Relaxed structures from a DFT study of interstitial H near the interface of amorphous SiO2 on amorphous InGaZnO4 (model 2)

They can include metastable forms and reference structures, such as a clean host or a free molecule. Learned potentials proposed many of the starting structures, and made any amorphous part.

A periodic cell (Ga20HIn20O150Si35Zn20, charge +1), relaxed in r2SCAN:
246
Lattice="11 0 0 0 11 0 0 0 26.7144" pbc="T T T"
O 6.981 1.454 0.145
In 8.4 5.802 0.121
In -0.001 9.028 0.075
Zn 9.014 1.151 0.247
O 3.513 9.062 0.161
O 7.239 3.964 0.53
Zn 10.708 3.518 0.631
O 6.702 6.938 0.736
O 6.8 9.518 0.925
O 9.746 10.532 0.983
Zn 5.924 0.229 1.098
Ga 2.537 10.528 1.121
Zn 2.659 7.569 1.262
O 9.715 7.781 1.266
O 3.957 6.243 1.686
O 4.218 0.048 1.817
O 9.518 2.398 1.778
Zn 2.336 2.551 1.758
O 1.428 9.179 1.818
O 1.002 4.069 2.025
O 9.071 5.316 2.103
O 1.606 0.851 2.154
In 8.491 9.217 2.273
Zn 10.693 6.554 2.367
Zn 10.55 0.724 2.46
In 7.88 3.429 2.591
In 5.717 6.658 2.595
O 3.55 3.341 2.943
O 1.48 6.834 2.935
In 2.838 5.248 3.197
O 6.58 1.967 3.319
O 7.468 7.633 3.456
Ga 4.545 10.252 3.484
O 8.93 10.813 3.533
O 6.74 5.059 3.642
Ga 1.612 8.586 3.651
O 3.516 8.746 3.707
In 0.055 3.616 3.82
O 6.351 10.183 3.754
Ga 8.48 5.971 3.851
Zn 4.804 2.389 4.018
O 0.145 1.638 4.247
Zn 1.9 0.83 4.29
Ga 7.343 0.662 4.432
O 9.128 4.062 4.404
O 4.431 6.259 4.415
O 10.063 6.727 4.42
O 3.843 0.626 4.498
O 0.899 10.014 4.622
O 1.54 4.643 5.077
Zn 6.875 8.675 5.118
Zn 10.067 0.089 5.157
Ga 5.716 5.139 5.335
Ga 3.705 7.713 5.459
O 1.779 7.777 5.543
O 8.615 1.346 5.639
O 4.553 3.639 5.587
O 5.019 9.012 5.96
Ga 2.755 3.614 6.137
In 0.234 6.338 6.128
O 6.642 6.731 6.122
O 8.303 9.569 6.093
O 6.164 0.965 6.222
O 2.341 1.798 6.278
In 9.018 3.245 6.416
O 7.025 4.222 6.411
In 4.292 0.074 6.516
Ga 1.073 9.482 6.469
O 10.968 10.971 6.937
O 3.969 6.665 7.027
O 9.538 5.309 7.117
Zn 7.849 0.386 7.285
Zn 6.138 2.682 7.269
Ga 7.721 5.791 7.327
O 2.679 9.88 7.259
Ga 0.875 1.484 7.419
O 10.875 3.021 7.411
O 10.855 8.314 7.44
Zn 5.557 7.745 7.489
Ga 9.035 8.834 7.575
O 2.797 4.109 7.897
O 8.034 2.265 8.128
O 1.057 6.092 8.18
Ga 2.962 5.947 8.361
O 8.19 7.4 8.361
O 4.409 0.616 8.583
Zn 10.986 4.505 8.662
O 8.362 10.124 8.78
Zn 3.328 2.501 8.87
O 5.393 3.057 9.004
O 1.653 1.434 9.091
O 7.183 5.236 9.074
O 5.407 8.734 9.053
Ga 0.653 7.81 9.224
In 3.527 9.708 9.168
O 2.566 7.739 9.543
Ga 8.595 2.697 9.805
O 4.156 5.745 9.81
Ga 8.706 6.17 9.817
Ga 5.642 4.639 9.92
O 0.501 9.569 10.027
Zn 9.835 10.568 10
O 9.49 4.38 10.145
O 9.949 1.501 10.178
O 10.323 7.061 10.239
In 7.032 8.945 10.288
In 5.267 1.33 10.421
Ga 0.682 1.99 10.525
O 1.039 3.804 10.85
O 3.682 2.628 10.851
O 7.347 2.156 11.094
Ga 3.692 7.08 11.12
O 3.49 10.592 11.053
O 7.878 7.121 11.183
O 6.099 10.619 11.312
O 8.737 9.737 11.514
Ga 2.738 3.905 11.664
In 1.566 10.113 11.735
O 5.892 4.739 11.757
Zn 10.579 4.676 11.906
O 5.297 7.857 11.861
O 0.906 1.097 12.106
O 2.974 5.683 12.232
In 9.658 7.945 12.243
O 2.703 8.265 12.273
In 7.661 0.406 12.411
Zn 6.91 3.383 12.664
In 4.407 9.646 12.739
In 6.685 6.414 12.768
O 10.768 6.295 12.86
Zn 1.46 7.041 13.148
O 0.3 9.063 13.3
O 2.612 3.413 13.445
O 6.211 1.814 13.484
O 8.071 4.723 13.537
O 10.341 3.449 13.607
O 8.164 7.579 13.841
O 2.444 10.491 13.799
O 8.97 0.71 13.877
In 0.965 2.1 13.893
In 3.48 5.093 14.245
O 5.598 10.451 14.201
O 5.285 6.235 14.421
Si 1.139 9.855 14.479
Si 9.174 4.084 14.567
Si 5.634 0.969 14.749
O 0.175 0.07 15.008
O 2.173 6.502 15.075
O 4.183 1.538 15.222
Si 9.534 10.973 15.159
Si 8.169 8.105 15.366
O 8.996 9.479 15.375
O 8.313 3.026 15.456
O 4.026 8.242 15.645
O 9.86 5.012 15.736
Si 5.305 7.25 15.716
O 1.659 2.453 15.752
O 6.605 8.165 15.818
O 1.432 8.918 15.76
Si 2.515 7.764 16.043
O 6.612 1.129 16.053
Si 3.195 2.419 16.116
O 3.899 3.993 16.15
O 9.204 0.777 16.521
Si 7.992 1.844 16.499
O 8.845 7.219 16.527
O 5.111 6.234 16.971
Si 9.403 5.817 17.061
Si 4.668 4.752 17.42
O 2.519 7.497 17.632
O 3.224 1.958 17.665
O 5.931 3.898 17.87
O 8.277 5.042 17.933
O 7.969 2.399 18.023
O 10.584 6.156 18.13
O 0.799 0.768 18.391
Si 7.41 3.82 18.526
O 3.646 4.837 18.648
Si 2.069 1.786 18.759
O 1.412 3.175 19.248
Si 2.555 7.907 19.185
O 9.897 9.78 19.26
O 2.941 9.458 19.449
Si 10.877 0.079 19.515
Si 10.87 6.514 19.678
O 1.099 7.554 19.791
O 2.9 1.082 19.966
O 3.622 7.048 20.02
O 7.374 3.858 20.142
Si 3.812 5.456 20.142
O 9.921 1.143 20.304
O 9.665 7.391 20.39
O 0.145 5.135 20.492
Si 9.274 8.934 20.519
Si 2.581 10.612 20.523
Si 1.286 3.983 20.648
O 5.276 5.27 20.721
O 0.949 10.547 20.668
O 2.676 4.726 21.027
O 7.753 9.108 20.992
Si 6.496 4.456 21.372
O 7.777 0.543 21.845
Si 9.358 0.733 21.756
O 0.996 2.851 21.769
O 9.916 9.981 21.846
H 10.912 9.992 21.839
O 3.197 10.469 21.975
O 5.855 3.256 22.244
O 7.351 5.472 22.26
O 5.652 9.876 22.334
Si 7.228 10.036 22.255
O 10.036 1.573 22.917
Si 4.393 10.62 23.04
Si 0.487 2.308 23.194
O 8.764 7.45 23.342
O 4.886 1.114 23.361
O 9.636 5.042 23.404
Si 8.257 5.903 23.529
Si 5.299 2.652 23.619
O 7.919 9.809 23.692
O 1.355 1.216 24.024
O 3.936 3.365 24.18
O 0.489 3.526 24.217
O 0.948 6.044 24.286
Si 8.875 8.679 24.4
O 3.864 9.93 24.379
Si 10.784 4.937 24.516
O 6.459 2.837 24.744
O 3.233 7.366 24.812
O 10.338 9.145 24.81
O 7.571 5.673 24.939
Si 2.068 6.396 25.406
Si 3.998 8.68 25.395
O 5.589 8.384 25.451
Si 1.197 1.274 25.67
Si 3.457 3.531 25.721
O 8.148 8.246 25.791
O 2.755 4.972 25.91
O 10.234 4.925 26.055
O 10.77 1.847 26.172
O 2.37 2.372 26.239
O 1.532 10.814 26.262
Si 6.37 2.917 26.374
O 1.31 7.169 26.601
Si 6.73 8.297 26.566
O 4.761 3.183 26.658

A periodic cell (Ga20HIn20O150Si35Zn20, charge +1), relaxed in r2SCAN:
246
Lattice="11 0 0 0 11 0 0 0 26.7144" pbc="T T T"
In 0.044 9.012 -0.002
In 8.469 5.901 0.133
Zn 9.042 1.161 0.229
O 7.046 1.539 0.159
Zn 10.722 3.536 0.593
O 7.219 4.078 0.596
O 6.767 7.077 0.661
O 6.798 9.608 0.895
O 9.793 10.527 0.949
Zn 5.916 0.311 1.02
Ga 2.543 10.571 1.004
Zn 2.729 7.63 1.158
O 9.723 7.761 1.169
Zn 2.347 2.584 1.716
O 4.005 6.317 1.66
O 1.481 9.191 1.739
O 4.225 0.054 1.751
O 9.546 2.429 1.781
O 1.023 4.097 1.992
O 1.631 0.873 2.089
O 9.117 5.349 2.116
In 8.506 9.24 2.194
Zn 10.73 6.57 2.318
Zn 10.581 0.74 2.409
In 5.781 6.706 2.528
In 7.906 3.464 2.587
O 3.566 3.377 2.904
O 1.501 6.863 2.898
In 2.87 5.294 3.147
O 6.596 2.003 3.31
O 7.505 7.674 3.421
Ga 4.552 10.286 3.426
O 8.938 10.824 3.494
O 6.771 5.11 3.628
Ga 1.649 8.611 3.589
O 3.539 8.777 3.693
In 0.066 3.63 3.777
Ga 8.516 6.01 3.844
O 6.347 10.204 3.76
Zn 4.812 2.417 3.988
Zn 1.92 0.833 4.228
O 0.172 1.648 4.208
Ga 7.362 0.676 4.383
O 9.154 4.089 4.409
O 4.448 6.289 4.398
O 10.087 6.768 4.421
O 3.854 0.65 4.46
O 0.922 10.021 4.574
Zn 10.081 0.115 5.11
O 1.548 4.66 5.054
Zn 6.876 8.703 5.092
Ga 5.734 5.171 5.303
Ga 3.716 7.727 5.449
O 1.795 7.793 5.527
O 8.613 1.36 5.615
O 4.571 3.665 5.559
O 5.02 9.026 5.968
Ga 2.77 3.628 6.098
In 0.259 6.348 6.11
O 6.653 6.764 6.114
O 8.294 9.591 6.091
O 6.148 0.992 6.231
O 2.364 1.809 6.257
In 9.012 3.261 6.404
O 7.03 4.254 6.406
Ga 1.087 9.486 6.43
In 4.282 0.088 6.496
O 10.98 10.98 6.883
O 9.538 5.335 7.14
O 3.962 6.694 7.054
Zn 7.834 0.401 7.253
Zn 6.13 2.711 7.25
Ga 7.718 5.823 7.326
O 2.677 9.89 7.26
Ga 0.878 1.499 7.374
O 10.876 3.039 7.384
O 10.864 8.323 7.427
Zn 5.558 7.772 7.484
Ga 9.051 8.852 7.556
O 2.824 4.104 7.865
O 8.018 2.284 8.125
O 1.063 6.102 8.191
Ga 2.962 5.922 8.365
O 8.188 7.439 8.38
O 4.41 0.6 8.6
Zn 10.933 4.53 8.64
Zn 3.336 2.489 8.838
O 8.37 10.147 8.767
O 1.652 1.444 9.047
O 5.417 3.054 9.014
O 7.139 5.294 9.071
O 5.396 8.719 9.079
Ga 0.634 7.809 9.225
In 3.515 9.704 9.172
O 2.55 7.747 9.622
Ga 8.566 2.687 9.815
Ga 8.68 6.176 9.833
Ga 5.622 4.646 9.921
O 4.064 5.67 9.885
O 0.478 9.568 10.006
Zn 9.834 10.597 10.002
O 9.95 1.523 10.107
O 9.449 4.38 10.166
In 7.077 8.978 10.217
O 10.3 7.066 10.251
In 5.271 1.327 10.421
Ga 0.678 2.021 10.467
O 3.666 2.608 10.821
O 1.042 3.824 10.843
O 3.443 10.553 11.088
O 7.359 2.092 11.151
Ga 3.59 7.057 11.18
O 7.847 7.142 11.202
O 6.062 10.582 11.327
O 8.711 9.772 11.523
Ga 2.755 3.916 11.633
In 1.505 10.108 11.742
O 5.936 4.699 11.752
Zn 10.573 4.621 11.946
O 5.208 7.771 11.898
O 0.832 1.09 12.02
In 9.623 7.934 12.249
O 2.916 5.664 12.319
O 2.613 8.29 12.408
In 7.601 0.347 12.487
Zn 6.907 3.339 12.706
In 4.423 9.582 12.693
In 6.645 6.386 12.768
O 10.729 6.276 12.883
Zn 1.45 6.925 13.222
O 0.093 9.205 13.231
O 2.726 3.298 13.391
O 6.112 1.809 13.551
O 10.412 3.286 13.59
O 8.118 4.58 13.622
In 1.165 1.937 13.858
O 8.091 7.579 13.873
O 2.119 10.746 13.889
O 8.605 0.454 14.235
O 5.519 10.416 14.198
In 3.442 4.932 14.351
O 5.262 6.09 14.424
Si 0.915 9.867 14.482
Si 9.284 3.94 14.578
Si 5.542 0.917 14.787
O 2.137 6.344 15.15
O 10.936 10.918 15.268
O 4.12 1.393 15.409
O 3.916 8.214 15.391
Si 9.347 10.734 15.407
Si 8.034 7.911 15.454
O 8.504 2.856 15.557
Si 5.152 7.193 15.642
O 1.29 8.739 15.55
O 10.017 4.886 15.696
O 1.656 2.437 15.756
O 6.466 8.064 15.847
O 8.88 9.257 15.751
Si 2.456 7.724 15.967
O 6.563 1.053 16.076
Si 3.123 2.267 16.323
O 3.892 3.816 16.307
O 8.577 6.832 16.501
Si 7.855 1.831 16.58
O 9.062 0.628 16.893
O 4.703 6.264 16.895
Si 9.558 5.675 17.03
Si 4.735 4.737 17.402
O 6.273 4.319 17.478
O 2.523 7.763 17.558
O 2.979 1.709 17.844
O 10.757 6.311 17.913
O 0.439 0.8 18
O 7.695 2.357 18.083
O 8.758 4.752 18.095
Si 9.944 0.389 18.415
Si 7.463 3.906 18.506
O 9.542 9.847 18.719
Si 1.645 1.614 18.783
O 4.041 4.562 18.817
O 1.213 3.125 19.185
Si 2.647 7.962 19.151
Si 10.923 6.593 19.517
O 2.959 9.483 19.58
O 9.565 1.31 19.694
O 3.824 7.027 19.726
O 1.263 7.433 19.76
O 1.903 0.781 20.132
O 7.114 4.048 20.055
O 9.758 7.579 20.072
Si 3.853 5.478 20.151
Si 9.317 9.118 20.205
O 10.974 5.166 20.302
Si 1.165 4.072 20.512
O 2.494 4.939 20.784
O 7.821 9.096 20.836
Si 2.562 10.467 20.819
O 5.079 5.314 21.143
Si 9.395 0.743 21.234
O 10.055 10.233 21.169
O 7.807 0.59 21.533
Si 6.418 4.492 21.46
O 3.783 0.064 21.69
O 1.095 3.082 21.776
O 1.61 9.583 21.761
Si 7.434 10.089 22.09
O 5.981 3.152 22.253
O 7.354 5.454 22.309
O 10.084 1.639 22.365
O 5.898 9.817 22.43
H 1.306 9.883 22.622
Si 0.401 2.331 23.009
Si 4.662 10.689 22.985
O 8.636 7.573 23.262
O 9.667 5.249 23.389
Si 8.25 6.019 23.53
O 8.304 10.036 23.465
O 5.255 1.032 23.668
Si 5.476 2.629 23.681
O 1.218 1.224 23.903
O 4.047 3.291 24.146
O 3.809 9.861 24.081
O 0.194 3.423 24.155
O 1.064 5.886 24.257
Si 8.966 8.792 24.278
Si 10.774 4.932 24.486
O 3.291 7.333 24.749
O 10.481 9.011 24.728
O 6.594 3.035 24.793
O 7.622 5.825 24.975
Si 3.996 8.722 25.228
Si 2.153 6.342 25.36
O 5.599 8.516 25.374
Si 1.159 1.306 25.556
Si 3.52 3.487 25.666
O 8.161 8.547 25.682
O 2.887 4.951 25.887
O 10.256 4.953 26.043
O 2.364 2.376 26.118
O 10.77 1.856 26.181
O 1.515 10.85 26.159
Si 6.423 3.003 26.408
O 1.379 7.123 26.547
Si 6.761 8.433 26.47
O 4.788 3.119 26.652
O 3.481 9.144 26.696

A periodic cell (Ga20HIn20O150Si35Zn20, net moment 1 μB), relaxed in r2SCAN:
246
Lattice="11 0 0 0 11 0 0 0 26.7144" pbc="T T T"
In 8.404 5.778 0.094
In 10.998 9.025 0.067
Zn 9.029 1.149 0.236
O 6.992 1.441 0.153
O 3.525 9.045 0.151
O 7.251 3.945 0.536
Zn 10.729 3.506 0.618
O 6.713 6.905 0.743
O 6.805 9.482 0.908
Zn 5.905 0.173 0.999
O 9.75 10.536 0.995
Ga 2.547 10.512 1.109
Zn 2.665 7.555 1.242
O 9.733 7.799 1.293
Zn 2.356 2.541 1.727
O 3.961 6.234 1.688
O 4.232 0.039 1.798
O 9.54 2.399 1.79
O 1.443 9.167 1.815
O 1.021 4.064 2.017
O 9.079 5.319 2.097
O 1.627 0.84 2.16
In 8.493 9.222 2.269
Zn 10.567 0.719 2.45
Zn 10.705 6.551 2.359
In 7.894 3.428 2.586
In 5.723 6.653 2.592
O 1.488 6.825 2.941
O 3.539 3.32 2.959
In 2.84 5.235 3.187
O 6.601 1.989 3.357
O 7.47 7.634 3.457
Ga 4.563 10.254 3.468
O 8.937 10.812 3.541
O 6.751 5.059 3.642
Ga 1.627 8.581 3.641
O 3.533 8.747 3.708
In 0.059 3.603 3.797
Ga 8.49 5.976 3.839
O 6.364 10.181 3.757
Zn 4.817 2.387 4.018
O 0.161 1.631 4.249
Zn 1.917 0.823 4.268
Ga 7.359 0.661 4.432
O 9.144 4.062 4.404
O 4.437 6.25 4.415
O 10.066 6.731 4.426
O 3.859 0.62 4.491
O 0.915 10.007 4.618
O 1.541 4.634 5.075
Zn 6.883 8.674 5.115
Zn 10.084 0.089 5.152
Ga 5.728 5.135 5.329
Ga 3.717 7.709 5.454
O 1.79 7.771 5.544
O 8.63 1.34 5.649
O 4.564 3.637 5.592
O 5.029 9.007 5.964
Ga 2.763 3.611 6.13
In 0.245 6.327 6.12
O 6.647 6.725 6.122
O 8.306 9.565 6.098
O 6.174 0.959 6.229
O 2.359 1.793 6.28
In 9.032 3.241 6.413
O 7.039 4.218 6.406
In 4.3 0.069 6.511
Ga 1.086 9.474 6.462
O 10.981 10.964 6.931
O 3.975 6.666 7.029
O 9.549 5.303 7.121
Zn 7.857 0.383 7.288
Zn 6.147 2.681 7.262
Ga 7.732 5.788 7.321
O 2.688 9.878 7.259
Ga 0.886 1.478 7.412
O 10.886 3.015 7.414
O 10.864 8.312 7.439
Zn 5.567 7.741 7.488
Ga 9.045 8.832 7.576
O 2.803 4.107 7.891
O 8.039 2.266 8.13
O 1.063 6.089 8.178
Ga 2.967 5.945 8.358
O 8.199 7.396 8.354
O 4.419 0.613 8.583
Zn 10.996 4.5 8.667
O 8.367 10.12 8.783
Zn 3.336 2.496 8.858
O 5.399 3.059 8.997
O 1.663 1.425 9.085
O 7.184 5.238 9.066
O 5.413 8.729 9.052
Ga 0.656 7.809 9.221
In 3.536 9.707 9.168
O 2.568 7.741 9.543
Ga 8.596 2.694 9.809
O 4.156 5.744 9.81
Ga 8.707 6.168 9.813
Ga 5.646 4.639 9.914
O 0.494 9.566 10.028
Zn 9.829 10.57 10.015
O 9.488 4.378 10.147
O 9.957 1.503 10.168
O 10.325 7.059 10.233
In 7.033 8.946 10.293
In 5.273 1.337 10.42
Ga 0.69 1.989 10.515
O 3.683 2.631 10.839
O 1.041 3.808 10.831
O 7.349 2.151 11.097
Ga 3.693 7.078 11.124
O 3.49 10.587 11.054
O 7.878 7.12 11.176
O 6.094 10.62 11.307
O 8.729 9.736 11.52
Ga 2.741 3.911 11.652
O 5.903 4.737 11.746
In 1.565 10.11 11.731
Zn 10.58 4.674 11.906
O 5.298 7.86 11.862
O 0.91 1.097 12.095
O 2.98 5.682 12.234
In 9.66 7.944 12.241
O 2.703 8.263 12.274
In 7.635 0.397 12.434
Zn 6.925 3.388 12.667
In 6.687 6.412 12.766
In 4.397 9.642 12.752
O 10.777 6.298 12.85
Zn 1.466 7.039 13.165
O 0.302 9.063 13.293
O 2.607 3.409 13.424
O 6.189 1.832 13.481
O 8.083 4.736 13.523
O 10.346 3.465 13.604
O 8.994 0.728 13.845
O 8.166 7.581 13.827
O 2.445 10.489 13.792
In 0.958 2.101 13.883
O 5.609 10.47 14.186
In 3.472 5.075 14.257
O 5.286 6.214 14.408
Si 1.141 9.853 14.476
Si 9.178 4.099 14.569
Si 5.62 0.986 14.752
O 0.175 0.069 14.996
O 2.175 6.498 15.076
Si 9.532 10.987 15.142
O 4.164 1.532 15.229
O 8.969 9.5 15.334
O 8.3 3.032 15.425
Si 8.172 8.109 15.355
O 4.032 8.233 15.606
O 1.644 2.471 15.729
O 9.856 5.016 15.748
Si 5.305 7.233 15.705
O 1.439 8.911 15.748
O 6.607 8.145 15.801
O 6.606 1.147 16.045
Si 2.526 7.764 16.046
Si 3.171 2.412 16.131
O 3.885 3.985 16.151
O 9.199 0.795 16.493
Si 7.991 1.862 16.489
O 8.876 7.239 16.503
O 5.098 6.221 16.955
Si 9.4 5.834 17.076
Si 4.653 4.744 17.426
O 2.559 7.515 17.627
O 3.178 1.953 17.667
O 5.918 3.887 17.863
O 8.231 5.072 17.898
O 7.979 2.427 18.002
O 10.558 6.158 18.16
O 0.758 0.78 18.404
Si 7.402 3.835 18.517
O 3.635 4.832 18.649
Si 2.028 1.77 18.782
Si 2.579 7.916 19.196
O 1.404 3.183 19.259
O 9.879 9.772 19.257
O 2.994 9.452 19.459
Si 10.864 0.053 19.561
Si 10.857 6.541 19.714
O 1.129 7.528 19.769
O 2.904 1.08 19.962
O 3.649 7.04 20.013
O 7.373 3.87 20.127
Si 3.8 5.448 20.149
O 9.929 1.135 20.348
O 9.69 7.421 20.435
O 0.131 5.143 20.509
Si 2.568 10.607 20.527
Si 9.298 8.987 20.603
O 0.969 10.517 20.632
Si 1.264 3.985 20.66
O 5.261 5.235 20.727
O 2.66 4.732 21.033
O 7.705 9.05 20.964
Si 6.497 4.441 21.371
Si 9.399 0.591 21.791
O 0.994 2.858 21.788
O 9.829 9.979 21.834
O 7.777 0.539 21.892
O 3.208 10.494 21.976
O 5.872 3.236 22.246
Si 7.249 10.013 22.223
O 7.346 5.462 22.257
O 5.658 9.872 22.321
H 1.14 8.424 22.755
O 10.044 1.515 22.943
Si 4.41 10.607 23.025
Si 0.469 2.259 23.186
O 4.89 1.098 23.402
O 9.625 4.984 23.407
O 8.813 7.401 23.366
Si 8.263 5.874 23.523
Si 5.317 2.63 23.619
O 7.854 9.734 23.71
O 1.388 1.209 24.031
O 3.962 3.364 24.186
O 0.478 3.475 24.234
O 0.946 6 24.288
Si 8.875 8.662 24.384
O 3.886 9.905 24.372
Si 10.782 4.889 24.506
O 6.473 2.826 24.752
O 3.226 7.34 24.815
O 10.317 9.161 24.839
O 7.56 5.632 24.927
Si 2.061 6.369 25.402
Si 4.003 8.656 25.379
O 5.588 8.327 25.455
Si 1.214 1.261 25.66
Si 3.471 3.519 25.719
O 8.165 8.182 25.792
O 2.759 4.953 25.922
O 10.236 4.903 26.054
O 10.794 1.826 26.2
O 2.39 2.355 26.253
O 1.54 10.801 26.266
Si 6.379 2.904 26.374
O 1.305 7.144 26.602
Si 6.743 8.252 26.551
O 4.772 3.172 26.669

A periodic cell (Ga20HIn20O150Si35Zn20, net moment 1 μB), relaxed in r2SCAN:
246
Lattice="11 0 0 0 11 0 0 0 26.7144" pbc="T T T"
In 8.45 5.935 0.149
Zn 9.085 1.171 0.233
O 7.12 1.527 0.169
Zn 10.694 3.599 0.644
O 7.245 4.081 0.579
O 6.768 7.142 0.669
O 9.823 10.523 0.935
O 6.773 9.675 0.976
Ga 2.549 10.574 0.986
Zn 2.693 7.62 1.145
O 9.716 7.746 1.138
Zn 6.047 0.468 1.355
O 4.235 0.024 1.744
Zn 2.335 2.583 1.733
O 3.994 6.343 1.669
O 1.461 9.191 1.707
O 9.553 2.434 1.812
O 1.025 4.105 2.022
O 1.633 0.866 2.083
O 9.101 5.346 2.116
In 8.516 9.223 2.187
Zn 10.704 6.56 2.332
Zn 10.588 0.73 2.41
In 5.769 6.717 2.535
In 7.887 3.448 2.579
O 3.605 3.392 2.849
O 1.484 6.864 2.871
In 2.858 5.29 3.14
O 6.552 1.884 3.163
O 7.505 7.655 3.427
Ga 4.514 10.253 3.418
O 8.914 10.811 3.481
O 6.746 5.08 3.613
Ga 1.622 8.602 3.574
O 3.507 8.753 3.693
In 0.049 3.621 3.8
O 6.312 10.181 3.767
Ga 8.498 5.988 3.853
Zn 4.788 2.389 3.962
Zn 1.904 0.817 4.238
O 0.159 1.632 4.202
Ga 7.33 0.646 4.393
O 9.118 4.076 4.403
O 4.435 6.276 4.402
O 10.078 6.75 4.412
O 3.839 0.635 4.45
O 0.895 10.009 4.56
O 1.555 4.649 5.042
Zn 10.058 0.107 5.101
Zn 6.862 8.68 5.095
Ga 5.717 5.154 5.297
O 4.567 3.63 5.533
Ga 3.694 7.71 5.452
O 1.776 7.782 5.517
O 8.592 1.366 5.585
O 5.002 9.008 5.965
Ga 2.767 3.609 6.088
In 0.251 6.333 6.109
O 6.642 6.753 6.108
O 8.28 9.588 6.084
O 6.142 0.984 6.192
O 2.346 1.793 6.242
In 8.998 3.257 6.407
O 7.008 4.243 6.408
Ga 1.067 9.472 6.422
In 4.273 0.071 6.484
O 10.961 10.971 6.873
O 9.52 5.326 7.141
O 3.949 6.677 7.054
Zn 7.83 0.396 7.243
Zn 6.114 2.693 7.248
O 2.658 9.88 7.247
Ga 7.7 5.815 7.329
Ga 0.866 1.487 7.368
O 10.868 3.031 7.372
O 10.853 8.31 7.425
Zn 5.542 7.76 7.485
Ga 9.042 8.844 7.549
O 2.827 4.085 7.853
O 8.011 2.268 8.115
O 1.057 6.088 8.193
Ga 2.955 5.901 8.367
O 8.175 7.436 8.383
O 4.406 0.588 8.58
Zn 10.926 4.518 8.636
Zn 3.334 2.473 8.831
O 8.373 10.146 8.758
O 1.644 1.434 9.04
O 5.412 3.034 9.015
O 7.13 5.285 9.076
O 5.387 8.71 9.079
Ga 0.636 7.798 9.223
In 3.501 9.693 9.161
O 2.551 7.731 9.623
Ga 8.563 2.679 9.806
Ga 8.678 6.166 9.832
Ga 5.616 4.625 9.924
O 4.05 5.642 9.891
O 0.498 9.561 10.001
Zn 9.852 10.585 9.98
O 9.949 1.515 10.103
O 9.447 4.372 10.162
In 7.086 8.964 10.202
O 10.3 7.059 10.251
In 5.247 1.295 10.426
Ga 0.678 2.016 10.465
O 3.649 2.595 10.818
O 1.042 3.82 10.844
O 7.361 2.093 11.147
O 3.46 10.563 11.079
Ga 3.592 7.051 11.174
O 7.851 7.13 11.207
O 6.082 10.561 11.339
O 8.74 9.762 11.511
Ga 2.76 3.921 11.626
In 1.52 10.108 11.742
O 5.918 4.686 11.761
Zn 10.575 4.622 11.935
O 5.21 7.749 11.899
O 0.83 1.084 12.02
In 9.632 7.926 12.243
O 2.909 5.669 12.322
In 7.647 0.359 12.446
O 2.626 8.299 12.408
Zn 6.894 3.325 12.703
In 4.457 9.579 12.672
In 6.649 6.372 12.767
O 10.732 6.268 12.888
Zn 1.45 6.939 13.21
O 0.118 9.184 13.253
O 2.736 3.301 13.39
O 6.114 1.791 13.553
O 10.417 3.276 13.591
O 8.115 4.569 13.62
In 1.182 1.938 13.856
O 8.1 7.563 13.88
O 2.123 10.766 13.899
O 8.608 0.457 14.222
O 5.481 10.401 14.233
In 3.444 4.944 14.344
O 5.271 6.09 14.444
Si 0.933 9.872 14.492
Si 9.286 3.932 14.569
Si 5.54 0.907 14.79
O 2.137 6.358 15.154
O 10.941 10.92 15.267
O 4.136 1.417 15.434
O 3.931 8.215 15.419
Si 9.353 10.731 15.384
Si 8.047 7.905 15.455
O 8.504 2.855 15.556
O 1.318 8.772 15.588
O 10.019 4.879 15.69
Si 5.166 7.195 15.658
O 8.888 9.257 15.741
O 1.664 2.446 15.764
O 6.485 8.061 15.865
Si 2.467 7.728 15.977
O 6.572 1.036 16.077
Si 3.129 2.285 16.338
O 3.888 3.837 16.339
O 8.603 6.84 16.514
Si 7.858 1.825 16.572
O 9.076 0.628 16.872
O 4.731 6.277 16.925
Si 9.573 5.667 17.024
Si 4.756 4.747 17.418
O 6.293 4.32 17.471
O 2.536 7.732 17.572
O 2.984 1.734 17.866
O 10.787 6.288 17.901
O 0.468 0.794 17.996
O 7.699 2.352 18.076
O 8.775 4.748 18.097
Si 9.964 0.367 18.368
Si 7.478 3.9 18.5
O 9.551 9.824 18.663
Si 1.652 1.62 18.802
O 4.102 4.577 18.855
O 1.22 3.121 19.245
Si 2.654 7.96 19.159
Si 10.936 6.592 19.502
O 9.566 1.291 19.633
O 2.957 9.488 19.57
O 3.831 7.042 19.763
O 1.261 7.449 19.765
O 9.741 7.557 20.029
O 7.129 4.038 20.052
Si 9.306 9.098 20.148
O 1.903 0.783 20.15
Si 3.904 5.493 20.187
O 0.005 5.186 20.313
Si 1.192 4.097 20.553
O 2.545 4.936 20.809
O 7.819 9.089 20.799
Si 2.568 10.465 20.818
O 10.061 10.201 21.102
Si 9.394 0.707 21.159
O 5.151 5.361 21.17
O 7.802 0.577 21.444
Si 6.469 4.486 21.474
O 3.806 0.047 21.67
O 1.621 9.575 21.759
O 1.073 3.185 21.866
Si 7.449 10.091 22.06
O 10.117 1.57 22.273
O 5.981 3.156 22.253
O 7.49 5.363 22.324
O 5.922 9.808 22.43
H 1.297 9.865 22.615
Si 0.279 2.399 23.015
Si 4.676 10.675 22.975
O 8.289 7.72 23.275
O 8.348 10.15 23.426
O 9.81 5.769 23.487
O 5.256 1.025 23.649
Si 8.231 6.123 23.553
Si 5.5 2.619 23.687
O 1.197 1.426 23.949
O 10.637 3.445 24.027
O 3.802 9.838 24.045
O 4.089 3.295 24.181
O 1.236 5.564 24.313
Si 8.874 8.864 24.281
Si 10.736 4.976 24.511
O 3.307 7.306 24.717
O 10.42 8.923 24.692
O 6.641 2.998 24.781
O 7.623 5.804 24.982
Si 3.975 8.713 25.213
Si 2.236 6.264 25.378
O 5.575 8.559 25.414
Si 1.176 1.383 25.595
Si 3.603 3.486 25.718
O 8.111 8.71 25.713
O 3.077 4.979 25.994
O 10.254 5.003 26.075
O 1.523 10.904 26.13
O 10.8 1.939 26.222
O 2.386 2.439 26.154
Si 6.49 2.969 26.4
O 1.386 7.077 26.489
Si 6.727 8.533 26.524
O 4.86 3.043 26.669
In 0.036 8.993 26.678
O 3.402 9.129 26.655
